Relaxed crystal structures

NaCu3TiS4 (P-43m), relaxed in r2SCAN:
{"group": "P-43m", "cell": {"a": 5.614}, "sites": [["Na", "1a", 0, 0, 0], ["Cu", "3c", 0, 0.5, 0.5], ["Ti", "1b", 0.5, 0.5, 0.5], ["S", "4e", 0.2688, 0.2688, 0.2688]]}

AgCuS (Cmcm), relaxed in r2SCAN:
{"group": "Cmcm", "cell": {"a": 3.93, "b": 6.766, "c": 8.273}, "sites": [["Ag", "4a", 0, 0, 0], ["Cu", "4c", 0, 0.4708, 0.25], ["S", "4c", 0, 0.8071, 0.25]]}

CuAu3S2 (R-3m), relaxed in r2SCAN:
{"group": "R-3m", "cell": {"a": 7.433, "c": 8.761}, "sites": [["Cu", "3a", 0, 0, 0], ["Au", "9e", 0.5, 0, 0], ["S", "6c", 0, 0, 0.2422]]}

CuAu3S2 (C2/m), relaxed in r2SCAN:
{"group": "C2/m", "cell": {"a": 12.733, "b": 7.22, "c": 7.405, "beta": 124.68}, "sites": [["Cu", "4i", 0.2023, 0, 0.1479], ["Au", "4i", 0.2369, 0, 0.7051], ["Au", "8j", 0.0219, 0.2465, 0.7967], ["S", "4i", 0.1172, 0, 0.3297], ["S", "4i", 0.3458, 0, 0.0805]]}

CuAu3S2 (C2/c), relaxed in r2SCAN:
{"group": "C2/c", "cell": {"a": 12.938, "b": 7.177, "c": 12.866, "beta": 112}, "sites": [["Cu", "8f", 0.1231, 0.1492, 0.167], ["Au", "8f", 0.1209, 0.439, 0.3453], ["Au", "8f", 0.1256, 0.2391, 0.6066], ["Au", "8f", 0.1376, 0.0541, 0.8625], ["S", "8f", 0.0547, 0.1913, 0.4163], ["S", "8f", 0.201, 0.3078, 0.7952]]}

Cu10Te4S13 (I-42m), relaxed in r2SCAN:
{"group": "I-42m", "cell": {"a": 10.167, "c": 10.514}, "sites": [["Cu", "4d", 0, 0.5, 0.25], ["Cu", "8g", 0.2482, 0, 0.5], ["Cu", "8f", 0.2176, 0, 0], ["Te", "8i", 0.262, 0.262, 0.2682], ["S", "8i", 0.1129, 0.1129, 0.3641], ["S", "16j", 0.3641, 0.112, 0.1142], ["S", "2a", 0, 0, 0]]}

Cu10Te4S13 (Cm), relaxed in r2SCAN:
{"group": "Cm", "cell": {"a": 10.143, "b": 14.618, "c": 8.94, "beta": 124.75}, "sites": [["Cu", "2a", 0.217, 0, 0], ["Cu", "2a", 0.7754, 0, -0.0106], ["Cu", "4b", 0.113, 0.1097, 0.2264], ["Cu", "4b", 0.3673, 0.1259, 0.7455], ["Cu", "4b", 0.6265, 0.8748, 0.2451], ["Cu", "4b", 0.4998, 0.7455, 0.4974], ["Te", "2a", 0.5342, 0, 0.5286], ["Te", "2a", -0.0124, 0, 0.4696], ["Te", "4b", 0.7304, 0.2646, -0.0168], ["S", "2a", 0.0082, 0, 0.0198], ["S", "2a", 0.4769, 0, 0.2231], ["S", "2a", 0.2463, 0, 0.7711], ["S", "4b", 0.631, 0.1133, -0.008], ["S", "4b", 0.3559, 0.1263, 0.4807], ["S", "4b", 0.0095, 0.2401, 0.2453], ["S", "4b", 0.7613, 0.7637, 0.7439], ["S", "4b", 0.8681, 0.8747, 0.5203]]}

Ag3Cu2Au3S4 (R-3m), relaxed in r2SCAN:
{"group": "R-3m", "cell": {"a": 13.763, "c": 8.577}, "sites": [["Cu", "3a", 0, 0, 0], ["Cu", "9e", 0.5, 0, 0], ["Au", "18h", 0.9078, 0.0922, 0.3452], ["Ag", "18g", 0.3662, 0, 0.5], ["S", "6c", 0, 0, 0.2529], ["S", "18h", 0.8138, 0.1862, 0.4203]]}

Ag3Cu3Au2S4 (R-3m), relaxed in r2SCANh:
{"group": "R-3m", "cell": {"a": 13.996, "c": 8.471}, "sites": [["Au", "3a", 0, 0, 0], ["Au", "9e", 0.5, 0, 0], ["Cu", "18h", 0.9145, 0.0855, 0.3449], ["Ag", "18g", 0.366, 0, 0.5], ["S", "6c", 0, 0, 0.2722], ["S", "18h", 0.8274, 0.1726, 0.3914]]}

CuAu3S2 (P-1), relaxed in r2SCAN:
{"group": "P-1", "cell": {"a": 7.186, "b": 7.222, "c": 12.196, "alpha": 74.43, "beta": 74.05, "gamma": 64.11}, "sites": [["Cu", "2i", 0.0174, 0.2326, 0.1793], ["Cu", "2i", 0.3095, 0.5162, 0.3858], ["Au", "2i", 0.1358, 0.6094, 0.1171], ["Au", "2i", 0.1725, 0.5614, 0.6288], ["Au", "2i", 0.1997, 0.035, 0.6572], ["Au", "2i", 0.3758, 0.8672, 0.3849], ["Au", "2i", 0.4432, 0.807, 0.8645], ["Au", "2i", 0.4723, 0.2959, 0.8734], ["S", "2i", 0.0304, 0.6333, 0.3108], ["S", "2i", 0.2344, 0.617, 0.9199], ["S", "2i", 0.3369, 0.0153, 0.1959], ["S", "2i", 0.3953, 0.7352, 0.5774]]}

CuAu3S2 (C2/m), relaxed in r2SCAN:
{"group": "C2/m", "cell": {"a": 7.77, "b": 8.165, "c": 4.224, "beta": 84.02}, "sites": [["Cu", "2a", 0, 0, 0], ["Au", "2b", 0, 0.5, 0], ["Au", "4e", 0.25, 0.25, 0], ["S", "4i", 0.2177, 0, 0.2947]]}

CuAu3S2 (C2/c), relaxed in r2SCAN:
{"group": "C2/c", "cell": {"a": 12.281, "b": 7.464, "c": 12.383, "beta": 109.14}, "sites": [["Cu", "8f", 0.1446, 0.1218, 0.3269], ["Au", "8f", 0.1149, 0.4096, 0.8787], ["Au", "8f", 0.1257, 0.3111, 0.1349], ["Au", "8f", 0.1287, 0.2432, 0.6158], ["S", "8f", 0.073, 0.3038, 0.4229], ["S", "8f", 0.1764, 0.16, 0.8049]]}
